Relaxed structures: Al0.9375Ga0.0625As/In0.5Al0.5As0.375P0.625 on In0.5Al0.5As0.375P0.625(001)

Each layer is strained to the substrate's lattice, and an alloy is one quasirandom cell.

Bulk Al0.9375Ga0.0625As, strained in its (001) plane (Al0.9375Ga0.0625As), relaxed in r2SCAN+rVV10:
{"group": "P-4m2", "cell": {"a": 8.132, "c": 11.162}, "sites": [["Al", "1a", 0, 0, 0], ["Al", "1b", 0.5, 0.5, 0], ["Al", "1c", 0.5, 0.5, 0.5], ["Al", "2g", 0, 0.5, 0.5002], ["Al", "2g", 0, 0.5, 0], ["Al", "8l", 0.2498, 0.2501, 0.75], ["As", "4j", 0, 0.25, 0.875], ["As", "4j", 0, 0.2503, 0.3748], ["As", "4k", 0.2499, 0.5, 0.1251], ["As", "4k", 0.25, 0.5, 0.625], ["Ga", "1d", 0, 0, 0.5]]}

A superlattice of the two layers (33 Al, 31 As, 1 Ga, 14 In and 17 P atoms), relaxed in r2SCAN:
96
Lattice="8.1317 0 0 0 8.1317 0 0 0 33.9366" pbc="T T T"
Al 0.027 4.077 0.72
Al 4.05 4.081 0.743
Al 0.033 8.121 0.704
Al 4.045 8.117 0.744
As 2.028 0.001 2.141
As 2.032 4.065 2.142
As 6.11 4.083 2.094
As 6.114 8.116 2.084
Al 2.032 2.033 3.522
Al 6.105 2.032 3.472
Al 2.031 6.098 3.52
Al 6.107 6.101 3.5
As 4.081 2.033 4.888
As 8.121 2.033 4.894
As 4.073 6.1 4.894
As 8.129 6.099 4.902
Al 4.07 0 6.282
Al 8.129 0.001 6.285
Al 4.07 4.067 6.284
Al 8.128 4.066 6.286
As 2.033 0.002 7.67
As 6.099 0.002 7.673
As 2.032 4.066 7.673
As 6.1 4.065 7.676
Al 2.029 2.032 9.063
Al 6.1 2.032 9.065
Al 2.029 6.102 9.063
Ga 6.1 6.101 9.068
As 4.066 2.034 10.444
As 8.128 2.027 10.458
As 4.063 6.1 10.455
As 8.13 6.106 10.469
Al 4.071 0.006 11.835
Al 4.067 4.062 11.835
Al 8.123 4.061 11.842
Al 8.12 0.005 11.868
As 2.048 0.004 13.227
As 2.031 4.064 13.215
As 6.091 4.058 13.236
As 6.075 0.011 13.262
Al 2.044 2.038 14.614
Al 2.044 6.096 14.602
Al 6.073 6.088 14.627
Al 6.072 2.047 14.664
As 0.004 6.115 15.937
As 0.017 2.019 15.973
As 4.047 6.019 16.021
As 4.03 2.115 16.058
In 0.059 4.084 17.545
Al 3.999 4.085 17.519
In 0.026 8.115 17.595
In 4.035 8.116 17.586
As 5.983 4.063 18.925
P 6.095 0.005 19.045
P 2.148 4.167 19.004
P 2.033 8.043 19.149
In 6.064 2.027 20.537
In 2.061 2.084 20.494
Al 2.064 6.062 20.461
In 6.062 6.106 20.525
P 0.12 5.987 21.835
P 3.934 6.1 21.944
P 0.006 2.136 21.981
P 4.05 2.032 22.074
Al 4.067 4.101 23.276
Al 8.125 4.11 23.281
In 0.08 8.084 23.305
Al 3.988 8.1 23.281
P 6.087 4.189 24.556
As 2.04 4.072 24.676
As 5.981 8.017 24.674
P 2.163 8.117 24.783
Al 2.077 2.011 26.042
In 6.059 2.111 26.05
Al 6.017 6.019 26.07
Al 2.111 6.107 26.075
As 0.001 6.105 27.328
As 0.116 2.015 27.458
P 4.057 5.984 27.463
As 3.945 2.136 27.591
In 0.1 4.109 28.979
Al 3.982 4.148 28.979
In 4.048 8.049 28.98
In 0.029 8.078 29.019
As 6.008 4.08 30.34
P 2.146 4.202 30.491
P 6.095 8.119 30.453
P 2.05 8.006 30.552
In 2.067 2.049 31.887
In 6.079 2.025 31.929
Al 2.059 6.092 31.945
In 6.091 6.106 31.96
P 0.113 6.088 33.343
P 0.019 2.043 33.399
P 3.968 6.101 33.381
P 4.06 2.032 33.453
